Relaxed crystal structures

Cr4CN3 (P-6m2), relaxed in r2SCAN:
{"group": "P-6m2", "cell": {"a": 5.364, "c": 2.589}, "sites": [["Cr", "1f", "2/3", "1/3", 0.5], ["Cr", "3k", 0.1675, 0.8325, 0.5], ["C", "1a", 0, 0, 0], ["N", "3j", 0.4986, 0.5014, 0]]}

Zr4CN3 (P-3m1), relaxed in r2SCAN:
{"group": "P-3m1", "cell": {"a": 3.236, "c": 11.082}, "sites": [["Zr", "2d", "1/3", "2/3", 0.1188], ["Zr", "2d", "1/3", "2/3", 0.383], ["C", "1a", 0, 0, 0], ["N", "1b", 0, 0, 0.5], ["N", "2d", "1/3", "2/3", 0.7438]]}

Zr4CN3 (P3m1), relaxed in r2SCAN:
{"group": "P3m1", "cell": {"a": 3.243, "c": 10.827}, "sites": [["Zr", "1a", 0, 0, 0], ["Zr", "1c", "2/3", "1/3", 0.2477], ["Zr", "1a", 0, 0, 0.4999], ["Zr", "1b", "1/3", "2/3", 0.747], ["C", "1b", "1/3", "2/3", 0.1204], ["N", "1b", "1/3", "2/3", 0.3839], ["N", "1c", "2/3", "1/3", 0.6167], ["N", "1c", "2/3", "1/3", 0.8739]]}

Nb4CN3 (P3m1), relaxed in PBEsol:
{"group": "P3m1", "cell": {"a": 3.028, "c": 10.706}, "sites": [["Nb", "1a", 0, 0, 0], ["Nb", "1c", "2/3", "1/3", 0.2415], ["Nb", "1a", 0, 0, 0.4956], ["Nb", "1b", "1/3", "2/3", 0.748], ["C", "1b", "1/3", "2/3", 0.1208], ["N", "1b", "1/3", "2/3", 0.3721], ["N", "1c", "2/3", "1/3", 0.6249], ["N", "1c", "2/3", "1/3", 0.8715]]}
